Relaxed structures from a DFT study of Zn on Al's site near the interface of amorphous Al2O3 on amorphous InGaZnO4

They can include metastable forms and reference structures, such as a clean host or a free molecule. Learned potentials proposed many of the starting structures, and made any amorphous part.

A periodic cell (Al51Ga20In20O158Zn21, charge -1), relaxed in HSE06:
270
Lattice="11 0 0 0 11 0 0 0 25.6374" pbc="T T T"
O 7.58 9.473 0.243
O 0.254 9.901 0.227
Ga 8.288 3.746 0.29
In 2.58 3.948 0.503
Zn 6.843 0.225 0.596
O 5.702 7.189 0.639
Zn 3.596 0.526 0.688
O 8.985 5.321 1.039
Ga 5.683 5.306 1.085
In 10.958 6.119 1.138
In 3.58 7.526 1.073
O 1.384 7.697 1.103
In 9.407 9.073 1.092
O 5.855 3.227 1.176
O 3.83 5.406 1.293
O 3.056 2.206 1.62
O 9.05 2.674 1.594
Zn 10.96 2.858 1.619
O 3.344 9.752 1.554
O 0.389 0.936 1.715
Zn 1.473 9.638 1.808
O 5.6 0.318 2.128
O 0.902 4.44 2.18
O 9.692 7.494 2.517
Ga 5.814 2.07 2.553
O 8.859 10.477 2.623
O 6.397 5.572 2.864
Zn 8.447 5.763 2.891
Ga 10.428 0.279 3.123
O 4.375 7.719 3.078
Ga 2.894 1.99 3.418
In 4.379 9.896 3.4
Zn 8.827 2.807 3.514
O 0.464 9.693 3.492
O 1.144 6.684 3.677
O 7.153 1.916 3.807
O 4.635 2.65 3.878
Ga 10.814 7.926 3.929
Zn 5.035 4.673 4.016
Ga 1.363 4.83 3.956
O 2.959 0.303 4.081
O 9.237 4.528 4.222
Zn 2.961 7.09 4.268
In 6.098 7.379 4.294
O 6.173 9.454 4.328
O 10.095 1.496 4.424
O 1.693 2.955 4.363
In 7.628 10.914 4.408
O 3.226 5.147 4.554
Zn 1.686 10.12 5.006
O 7.952 6.953 5.051
O 3.065 8.798 5.135
Ga 5.72 2.346 5.516
O 6.195 4.148 5.533
Zn 0.098 2.762 5.63
O 10.713 8.051 5.715
O 0.811 4.809 5.831
O 8.932 10.156 5.837
In 8.251 5.029 5.936
O 6.669 0.901 6.078
O 5.117 6.787 6.086
In 2.757 3.934 6.301
O 4.122 2.241 6.538
Zn 0.33 6.46 6.678
In 8.779 8.214 6.672
O 1.002 10.649 6.759
In 3.969 8.256 6.931
In 9.956 0.375 7.147
Zn 2.774 0.834 7.09
O 9.735 2.482 7.129
O 1.471 2.462 7.16
O 9.454 6.242 7.349
O 4.22 10.337 7.342
Zn 5.619 5.317 7.373
O 1.839 7.551 7.579
O 7.466 4.433 7.768
O 7.047 8.77 7.778
In 6.406 10.803 7.794
O 3.937 4.432 7.94
Ga 0.945 9.152 7.869
O 10.209 8.918 8.44
O 8.378 0.375 8.544
In 8.041 2.566 8.539
Ga 4.341 2.683 8.523
O 6.031 1.935 8.653
In 0.237 3.033 8.761
Zn 8.577 5.527 8.998
O 4.227 8.254 9.019
O 3.296 1.137 9.069
Ga 3.898 10.142 9.245
O 10.906 0.978 9.289
O 5.899 5.998 9.267
O 1.998 9.69 9.358
O 9.469 3.832 9.628
Zn 2.294 7.493 9.562
In 6.33 8.044 9.584
O 5.661 10.433 9.833
Zn 1.627 0.496 9.994
O 1.575 3.941 10.024
Ga 9.994 7.963 10.056
O 8.362 7.07 10.175
O 4.435 3.384 10.379
Ga 4.701 5.237 10.404
O 0.481 6.957 10.386
In 9.351 0.269 10.52
Zn 5.994 1.351 10.553
O 7.929 1.812 10.697
O 3.208 6.367 10.8
Ga 2.768 3.062 11.177
O 9.774 9.387 11.265
O 2.068 1.434 11.589
In 1.151 5.387 11.649
In 9.121 3.164 11.697
O 6.022 8.286 11.676
O 3.546 9.345 11.819
Zn 7.407 6.5 12.032
Ga 4.304 7.473 11.972
O 5.38 5.827 12.075
O 5.325 1.028 12.29
O 10.92 3.738 12.346
Zn 5.347 10.098 12.309
O 10.099 1.042 12.42
O 8.049 4.721 12.468
O 2.737 4.22 12.581
Ga 0.877 1.26 12.948
Ga 9.905 8.96 13.067
O 8.395 7.817 13.268
Ga 2.419 9.171 13.282
O 0.652 8.341 13.36
Zn 4.319 4.819 13.473
O 3.34 7.409 13.52
Ga 5.982 1.911 13.698
O 0.493 5.701 13.665
O 7.85 2.218 13.789
O 1.572 10.795 13.831
O 5.807 3.691 13.967
Al 0.016 4.063 14.149
Al 7.63 4.091 14.065
O 6.361 10.11 14.149
O 0.682 2.377 14.363
Ga 7.149 8.482 14.416
O 9.555 10.063 14.505
Al 0.699 7.092 14.637
In 9.34 1.145 14.794
O 9.365 3.948 14.932
O 7.273 5.541 15.026
O 3.092 9.269 15.122
O 4.121 5.699 15.349
Al 3.67 7.541 15.332
O 5.348 1.411 15.406
O 5.717 7.623 15.377
O 10.289 7.469 15.595
Al 1.913 10.488 15.587
O 2.002 6.796 15.732
Al 6.215 10.911 15.737
O 3.062 3.385 15.778
Zn 8.885 6.245 15.769
Al 5.782 5.765 15.946
O 0.716 4.285 15.97
Al 9.795 9.106 16.03
Al 1.364 2.538 16.068
Al 2.466 5.057 16.058
O 7.86 0.36 16.241
O 8.039 8.551 16.152
O 2.211 1.023 16.292
Al 4.6 2.764 16.385
O 0.428 9.809 16.364
O 10.459 1.914 16.525
Al 9.674 3.548 16.757
O 5.695 4.126 16.823
O 5.53 9.765 16.875
Al 6.518 8.213 17.038
O 7.993 2.828 17.317
O 8.89 5.099 17.329
O 3.919 7.687 17.314
O 6.588 6.406 17.489
Al 7.226 4.386 17.678
O 2.708 10.206 17.72
Al 7.887 1.167 17.81
O 2.489 5.219 17.836
O 4.28 1.942 17.909
Al 4.15 9.33 17.856
O 1.524 2.599 18.043
Al 2.625 1.076 18.126
Al 0.959 9.627 18.058
Al 2.683 6.89 18.318
O 10.334 3.523 18.532
O 1.335 7.984 18.527
O 10.15 9.124 18.538
O 6.473 0.55 18.664
Al 10.88 1.804 18.665
Al 1.141 4.317 18.652
O 0.843 0.225 18.846
O 9.309 0.843 18.792
O 6.8 8.523 18.776
O 0.119 5.771 18.897
Al 9.448 5.077 19.204
Al 7.205 6.786 19.212
Al 10.675 7.465 19.262
O 7.419 4.773 19.402
O 8.941 6.853 19.388
Al 5.099 1.538 19.46
O 4.546 9.362 19.637
Al 9.469 10.32 19.664
Al 6.372 9.995 19.812
O 3.325 0.919 19.875
O 3.425 6.763 19.931
O 1.878 4.252 20.342
O 5.927 6.428 20.407
O 0.456 1.928 20.462
O 5.954 2.826 20.451
O 7.985 10.214 20.529
Al 0.965 0.209 20.727
Al 4.821 7.795 20.745
Al 6.13 4.649 20.81
O 5.546 0.384 20.882
O 9.767 4.719 20.938
O 2.066 9.775 20.851
Al 3.743 10.508 20.926
O 0.111 7.502 20.987
Al 2.934 5.501 21.051
O 10.439 10.375 21.089
Al 1.302 3.017 21.482
O 6.174 8.83 21.473
O 4.352 4.597 21.642
Al 6.58 1.694 21.805
Al 0.04 5.804 21.795
Al 1.655 8.184 21.77
O 3.595 8.232 22.015
O 1.804 6.29 22.148
Al 7.583 9.639 22.141
O 8.251 2.356 22.232
O 7.179 4.868 22.315
Al 8.863 4.21 22.381
O 0.993 0.471 22.543
O 2.684 2.463 22.514
O 0.432 3.989 22.633
O 3.845 10.935 22.734
Al 4.129 3.391 22.918
Al 10.598 10.245 22.875
O 6.981 0.127 22.999
O 9.045 9.085 22.989
O 5.607 2.446 23.108
O 9.776 5.96 23.074
Al 2.461 0.856 23.317
O 0.751 8.858 23.272
O 5.03 6.455 23.612
Al 4.142 7.915 23.638
Al 6.576 5.769 23.721
Al 5.334 10.832 23.687
Al 8.687 1.726 23.848
Al 9.275 7.474 23.763
O 9.977 0.529 24.167
O 9.304 3.545 24.181
O 7.579 7.175 24.192
O 5.363 9.139 24.245
Al 0.094 3.913 24.322
O 4.055 3.5 24.682
O 2.823 8.047 24.758
O 2.151 0.523 24.975
Al 5.708 2.667 25.004
Al 1.034 8.389 25.007
O 5.168 0.838 25.136
O 6.684 4.615 25.101
O 7.487 1.961 25.153
O 1 5.108 25.216
O 10.256 7.665 25.228
Al 6.558 8.228 25.196
O 0.551 2.549 25.324
Al 0.438 0.728 25.493

A periodic cell (Al103Ga40In40O316Zn41, charge -1), relaxed in HSE06:
540
Lattice="11 11 0 -11 11 0 0 0 25.6374" pbc="T T T"
O -3.419 9.453 0.223
O 7.588 9.468 0.233
O 0.27 9.896 0.228
O 0.255 20.902 0.237
Ga -2.704 3.73 0.314
Ga -2.691 14.748 0.3
In 2.591 3.954 0.501
In 2.583 14.938 0.488
O -5.296 7.18 0.642
O 5.71 7.196 0.643
Zn -4.085 11.219 0.646
Zn 6.86 11.214 0.625
Zn -7.461 11.54 0.664
Zn 3.583 11.527 0.687
O -2.021 5.309 1.076
In -0.047 6.119 1.144
In -7.421 7.509 1.053
In 3.588 7.522 1.076
O 1.391 7.691 1.11
In -1.586 9.062 1.051
Ga -5.3 16.314 1.076
O -2.001 16.316 1.067
Ga 5.684 16.293 1.073
In -0.033 17.123 1.14
O 1.393 18.705 1.102
In -1.591 20.07 1.081
O -5.157 14.214 1.17
O 5.855 14.215 1.18
O 3.847 5.4 1.291
O 3.833 16.391 1.276
O -1.926 2.666 1.626
Zn -0.017 2.869 1.634
O -7.651 9.8 1.572
O 3.34 9.765 1.566
O -7.945 13.201 1.63
O 3.068 13.204 1.631
O -1.921 13.676 1.611
Zn -0.012 13.869 1.61
O 0.382 0.938 1.743
O 0.392 11.945 1.722
Zn -9.529 9.634 1.817
Zn 1.468 9.628 1.821
O 0.916 4.461 2.186
O 5.672 11.289 2.205
O 0.93 15.45 2.166
O -5.178 11.276 2.315
O -1.32 7.512 2.512
O -2.176 10.545 2.487
O -1.327 18.505 2.52
O 8.837 10.504 2.583
Ga -5.17 13.096 2.563
Ga 5.81 13.068 2.562
O -4.615 5.55 2.858
Zn -2.548 5.767 2.936
O -4.595 16.564 2.858
Zn -2.545 16.774 2.921
O -6.689 7.691 3.056
O 4.352 7.701 3.081
Ga -0.612 11.274 3.092
Ga 10.404 11.272 3.139
In 4.323 9.883 3.43
Ga -8.132 13.004 3.431
Ga 2.87 13.002 3.428
Zn -2.154 2.794 3.542
O 0.429 9.71 3.488
In -6.707 9.861 3.452
Zn -2.132 13.843 3.526
O 0.441 20.688 3.492
O 1.112 6.708 3.705
O 1.104 17.684 3.663
O 7.165 12.943 3.805
O -3.82 13.034 3.811
Ga -0.218 7.954 3.936
O 4.626 13.637 3.891
O -6.381 13.655 3.87
Ga 1.38 15.844 3.945
Ga -0.221 18.93 3.944
Ga 1.361 4.86 3.966
Zn 5.031 15.64 3.998
Zn -5.976 15.679 3.988
In -3.597 10.895 4.133
O -8.076 11.325 4.115
O 2.925 11.321 4.095
O -1.706 4.502 4.255
Zn 2.941 7.095 4.274
In -4.966 7.311 4.27
In 6.07 7.354 4.314
In 7.515 10.888 4.3
O 1.657 13.98 4.35
O -1.701 15.542 4.258
Zn 2.909 18.092 4.254
O 1.658 2.984 4.356
O -4.946 9.367 4.386
O 6.094 9.42 4.371
O -0.892 1.423 4.534
O -0.873 12.441 4.486
O 3.224 5.153 4.55
O 3.239 16.156 4.553
O -3.083 6.883 4.983
Zn -9.363 10.138 5.023
Zn 1.645 10.159 5.03
O -7.99 8.801 5.121
O 3.008 8.819 5.113
O -3.073 17.925 5.064
O -2.231 10.068 5.507
Ga -5.287 13.385 5.499
Ga 5.711 13.364 5.535
O -4.819 15.187 5.528
O 6.208 15.158 5.527
Zn 0.112 2.888 5.645
O -0.358 8.095 5.723
O 8.832 10.095 5.71
Zn 0.143 13.939 5.67
O -0.317 19.065 5.729
O 0.845 4.881 5.87
O -4.412 11.859 5.932
O 0.873 15.885 5.851
In -2.735 4.997 5.95
O 6.64 11.889 6.035
In -2.742 16.009 5.963
O -5.907 6.798 6.109
O 5.053 6.827 6.101
In 2.78 3.986 6.337
In 2.797 15.026 6.363
In -2.323 8.218 6.549
In -1.208 11.522 6.511
O -6.861 13.275 6.559
O 4.128 13.317 6.572
Zn 0.312 6.536 6.708
O -10.089 10.695 6.741
O 0.844 10.723 6.72
Zn 0.309 17.498 6.724
In -2.249 19.21 6.689
In 9.858 11.495 6.789
In -7.092 8.254 6.928
In 3.901 8.315 6.924
O -1.256 13.581 7.037
O -1.265 2.588 7.085
Zn -8.245 11.89 7.089
Zn 2.741 11.924 7.118
O 1.488 2.499 7.161
O 1.498 13.539 7.189
O -6.806 10.347 7.295
O 4.149 10.406 7.298
Zn -5.349 5.368 7.393
O -1.587 6.308 7.35
Zn -5.381 16.375 7.375
O -1.562 17.229 7.375
O 1.737 7.695 7.612
O 1.81 18.619 7.592
In -4.616 10.8 7.662
O -3.544 4.455 7.786
O -3.932 8.791 7.772
O 7.051 8.792 7.811
In 6.439 10.826 7.769
O -3.561 15.412 7.784
Ga 0.844 9.311 7.939
Ga 0.873 20.22 7.884
O 3.972 4.453 7.959
O 3.986 15.495 8.005
O -2.555 11.407 8.166
O 8.462 11.422 8.399
In -2.909 13.544 8.505
In 8.075 13.582 8.545
Ga -6.589 13.696 8.533
O -0.831 19.874 8.47
O -0.85 9.065 8.648
O -4.919 12.87 8.639
O 6.064 12.957 8.648
Ga 4.378 13.719 8.559
In 0.259 3.044 8.783
In 0.247 14.013 8.814
Zn -2.426 5.552 8.996
O -6.77 8.29 9.024
O 4.201 8.322 9
Zn -2.441 16.48 9.035
O -7.648 12.129 9.077
O 3.308 12.192 9.104
Ga -7.096 10.177 9.188
Ga 3.894 10.219 9.194
O -5.062 6.082 9.294
O 5.898 6.059 9.253
O -9.008 9.725 9.332
O -0.034 1.054 9.379
O 1.99 9.77 9.374
O -0.013 12.077 9.525
O -1.523 3.855 9.632
Zn 2.294 7.579 9.573
In -4.68 8.121 9.612
In 6.307 8.092 9.622
O -1.557 14.764 9.645
Zn 2.261 18.556 9.582
O -5.277 10.348 9.788
O 5.667 10.474 9.775
O 1.649 3.917 10.017
In -1.621 10.949 10.019
Zn -9.334 11.514 10.034
O 1.621 14.941 10.037
Ga -0.991 7.924 10.148
Ga -1.025 18.919 10.074
O -2.667 7.089 10.216
Zn 1.688 11.518 10.158
O -2.645 18.022 10.218
Ga 4.714 5.276 10.392
O 0.496 6.931 10.398
In 9.401 11.221 10.423
O -6.501 14.418 10.352
O 4.482 14.424 10.402
Ga 4.703 16.281 10.377
O 0.488 17.953 10.411
Zn -4.861 12.233 10.534
Zn 6.032 12.335 10.555
O -2.915 12.511 10.597
O 7.977 12.743 10.654
O 3.225 6.413 10.787
O 3.235 17.417 10.772
Ga 2.857 3.034 11.172
Ga 2.809 14.076 11.208
O -1.246 9.38 11.317
O -1.234 20.372 11.258
In 1.226 5.355 11.625
O -8.844 12.416 11.632
In 1.123 16.359 11.648
In -1.819 3.06 11.698
O 5.964 8.393 11.684
O 2.155 12.458 11.724
O -7.574 9.342 11.812
In -1.839 13.885 11.75
O 3.482 9.373 11.877
O -5.562 5.906 12.045
Zn -3.49 6.358 11.972
Ga -6.755 7.492 11.987
Ga 4.301 7.519 11.984
O -5.064 8.438 11.98
Zn -3.528 17.359 12.032
O 5.425 5.879 12.056
O -5.747 12.155 12.208
O -0.027 3.704 12.307
O 5.329 12.094 12.297
O -0.097 14.733 12.309
O -0.881 1.039 12.429
Zn 5.264 10.159 12.378
Zn -5.943 10.275 12.355
O -2.946 15.541 12.398
O 2.817 4.221 12.545
O -2.881 4.638 12.461
O 2.796 15.303 12.547
O -0.88 12.092 12.778
Ga 0.903 1.267 12.943
Ga -1.169 8.946 13.114
Ga 0.937 12.279 13.076
Ga -1.135 19.948 13.06
O -2.675 7.769 13.248
O -2.629 18.784 13.245
Ga -8.67 9.139 13.302
Ga 2.366 9.142 13.333
O 0.587 8.306 13.421
O 0.602 19.303 13.378
Zn 4.348 4.878 13.463
O 3.325 7.373 13.525
Zn 4.356 15.865 13.453
O 3.294 18.388 13.527
O 0.599 5.636 13.649
Ga -5.082 12.946 13.683
Ga 5.987 12.985 13.706
O 0.514 16.664 13.696
Ga -4.288 8.437 13.805
O -9.455 10.782 13.846
O -3.227 13.159 13.782
O 7.851 13.207 13.778
O 1.547 10.759 13.918
O -5.207 14.721 13.988
O 5.884 14.79 14.005
Al -3.349 15.036 14.043
Al 0.064 4.024 14.103
Al -3.263 4.085 14.086
O -4.743 10.181 14.09
Al 0.02 15.029 14.107
O 6.346 10.117 14.152
O 0.792 2.399 14.352
Ga 7.12 8.473 14.377
O 0.974 13.55 14.35
O 9.544 10.053 14.5
Al 0.683 7.013 14.645
O -1.504 9.94 14.602
Al 0.67 18.058 14.665
In -1.706 12.061 14.783
In 9.34 12.14 14.794
O -1.576 3.861 14.877
O -1.614 14.858 14.883
O -3.698 16.518 14.983
O -3.555 5.589 15.076
O 3.115 9.239 15.14
O -7.925 9.251 15.115
Al -7.357 7.524 15.337
Al 3.676 7.517 15.339
O -5.25 7.616 15.255
O 4.133 16.703 15.345
O 4.127 5.69 15.374
O 5.717 7.607 15.356
O -5.692 12.413 15.391
O 5.357 12.44 15.399
O -0.779 7.252 15.591
Al -9.086 10.485 15.599
O -0.72 18.457 15.631
Al 1.939 10.442 15.657
Al -4.814 10.913 15.696
Al 6.216 10.924 15.732
O 3.055 3.391 15.807
O 1.991 6.784 15.751
O 3.081 14.403 15.838
Zn -2.169 17.287 15.824
O 1.992 17.778 15.75
Al -5.186 5.72 15.866
Al -5.188 16.733 15.925
O 0.681 4.265 16.022
Al -2.33 6.493 16.029
Al -1.209 20.104 16.027
Al 1.386 2.523 16.078
Al 2.468 5.056 16.082
O 8.031 8.546 16.124
Al -1.166 8.978 16.059
Al 1.394 13.532 16.091
O 0.674 15.274 16.111
Al 2.451 16.049 16.088
O -3.171 11.278 16.241
O 7.863 11.375 16.234
O -8.76 12.013 16.305
O 2.231 12.003 16.317
O -2.8 8.23 16.379
O 0.461 9.67 16.391
O -0.499 12.868 16.448
Al -6.404 13.76 16.397
Al 4.608 13.762 16.411
O 0.427 20.805 16.366
O -0.494 1.902 16.51
Al -1.201 3.599 16.692
Al -1.246 14.528 16.707
O -5.466 9.738 16.818
O -5.279 15.102 16.819
O 5.745 15.112 16.782
O 5.533 9.771 16.867
Al -4.476 8.215 16.961
Al 6.513 8.208 17.017
O -2.063 5.184 17.216
O -7.055 7.675 17.294
O 3.941 7.672 17.327
O -2.972 13.765 17.279
O 8.076 13.858 17.271
O -2.099 16.048 17.301
O -4.371 6.388 17.409
O -4.387 17.406 17.454
Al -3.727 4.375 17.633
O -8.276 10.184 17.719
O 2.713 10.178 17.719
Al -3.737 15.305 17.662
Al -3.108 12.116 17.795
Al 7.911 12.197 17.793
O 2.5 5.213 17.858
Al -6.825 9.318 17.852
Al 4.166 9.318 17.859
O -6.709 12.934 17.923
O 4.297 12.939 17.926
O 2.521 16.215 17.859
O 1.534 2.594 18.058
Al 0.977 9.587 18.1
Al -8.365 12.061 18.14
Al 2.636 12.061 18.144
O 1.535 13.57 18.068
Al 0.966 20.615 18.058
Al 2.72 6.876 18.347
Al 2.701 17.888 18.318
O -0.67 3.541 18.507
O -0.665 14.484 18.526
O 1.345 18.971 18.523
O -0.843 20.117 18.536
Al -0.114 1.807 18.645
O 1.369 7.955 18.586
O -0.812 9.093 18.587
Al 1.138 15.304 18.616
Al 1.155 4.311 18.667
O -4.249 8.499 18.736
O -4.527 11.518 18.664
O 6.501 11.567 18.656
Al -0.107 12.78 18.685
O 6.801 8.514 18.76
O -10.142 11.221 18.838
O -1.676 11.804 18.773
O 9.323 11.846 18.779
O 0.123 5.759 18.923
O 0.858 11.2 18.86
O 0.118 16.751 18.882
Al -1.541 5.066 19.234
Al -3.793 6.791 19.177
Al -1.546 16.046 19.183
Al -3.79 17.766 19.177
Al -0.324 18.446 19.246
O -3.532 4.764 19.35
Al -0.304 7.448 19.303
O -2.056 6.843 19.372
O -3.575 15.735 19.378
O -2.056 17.828 19.351
Al -5.891 12.514 19.471
Al 5.12 12.526 19.466
O -6.453 9.349 19.635
O 4.56 9.353 19.64
Al -1.519 10.3 19.676
Al 9.477 10.319 19.653
Al -4.626 9.967 19.806
Al 6.388 9.987 19.799
O -7.667 11.901 19.889
O 3.344 11.897 19.882
O 3.439 17.758 19.931
O 3.463 6.738 19.954
O 1.872 15.245 20.331
O 0.455 1.93 20.449
O 1.887 4.247 20.36
O -5.065 6.396 20.362
O 5.957 6.409 20.4
O 5.981 13.822 20.45
O -3.011 10.176 20.521
O 7.996 10.21 20.521
O 0.456 12.905 20.477
O -5.032 13.797 20.47
Al -6.17 7.773 20.733
Al -10.029 11.208 20.715
Al 0.97 11.191 20.744
Al 4.85 7.778 20.751
Al -4.848 15.628 20.803
Al 6.144 15.636 20.797
O -8.934 9.769 20.855
O 2.073 9.76 20.863
Al -7.248 10.484 20.942
Al 3.757 10.486 20.936
O -5.444 11.353 20.889
O 5.569 11.375 20.879
O -1.235 15.709 20.927
O -1.224 4.704 20.956
O 0.111 7.479 21.027
Al 2.936 16.485 21.037
O 0.109 18.491 20.975
Al 2.957 5.482 21.072
O -0.56 10.368 21.107
O -0.555 21.374 21.08
Al 1.305 3.001 21.487
O -4.808 8.786 21.459
O 6.193 8.818 21.471
Al 1.304 14.013 21.474
O 4.36 15.585 21.633
O 4.376 4.574 21.655
Al 0.062 5.779 21.822
Al 1.67 8.171 21.786
Al -4.41 12.662 21.819
Al 6.596 12.683 21.809
Al 0.043 16.794 21.778
Al 1.655 19.176 21.758
O -7.394 8.236 22.003
O 3.615 8.232 22.017
Al -3.416 9.615 22.142
Al 7.595 9.636 22.136
O 1.81 17.284 22.135
O 1.827 6.278 22.165
O -2.741 13.338 22.247
O 8.26 13.353 22.244
O -3.815 4.862 22.305
O -3.811 15.846 22.319
Al -2.131 4.201 22.399
Al -2.123 15.197 22.378
O -10.01 11.478 22.53
O -8.308 13.452 22.513
O 2.686 13.458 22.507
O 0.445 3.975 22.646
O 1.001 11.453 22.557
O 0.428 14.979 22.626
O 3.862 10.936 22.742
O -7.145 10.93 22.759
Al -0.395 10.232 22.889
Al -6.855 14.362 22.923
Al 4.137 14.377 22.911
Al -0.396 21.244 22.865
O -1.949 9.069 22.996
O 9.057 9.082 22.985
O -4.017 11.101 23.007
O 6.997 11.123 23.006
O -1.215 5.934 23.093
O -5.393 13.389 23.135
O 5.613 13.424 23.112
O -1.214 16.952 23.067
O 0.763 8.847 23.283
Al -8.543 11.847 23.308
Al 2.47 11.853 23.317
O 0.757 19.858 23.267
O -5.968 6.451 23.61
O 5.046 6.451 23.618
Al -6.854 7.914 23.626
Al 4.157 7.912 23.641
Al -4.424 5.755 23.717
Al -5.656 10.833 23.724
Al 5.349 10.834 23.701
Al -4.409 16.759 23.72
Al -1.72 7.456 23.762
Al -1.713 18.468 23.755
Al -2.298 12.724 23.863
Al 8.688 12.716 23.859
O -1.692 3.535 24.2
O -3.417 7.155 24.19
O -5.634 9.127 24.241
O 5.374 9.137 24.244
O -1.014 11.522 24.184
O 9.984 11.525 24.173
O -1.686 14.54 24.193
O -3.408 18.167 24.191
Al 0.096 3.907 24.334
Al 0.102 14.918 24.317
O -6.937 14.474 24.688
O 4.061 14.483 24.677
O 2.838 8.043 24.765
O 2.829 19.054 24.754
Al 1.05 8.382 25.012
O -8.873 11.52 24.963
O 2.158 11.527 24.976
Al -5.286 13.638 25.025
Al 5.716 13.658 25.01
Al 1.037 19.393 25.002
O -4.314 4.6 25.099
O -4.297 15.617 25.114
O 1.003 5.106 25.222
O -0.733 7.651 25.225
Al -4.444 8.21 25.187
Al 6.568 8.221 25.189
O -5.81 11.804 25.215
O 5.183 11.826 25.168
O -3.497 12.952 25.172
O 7.499 12.955 25.173
O 1.005 16.115 25.209
O -0.733 18.662 25.224
O 0.552 2.548 25.345
O 0.57 13.553 25.321
Al 0.42 0.729 25.503
Al 0.445 11.728 25.494
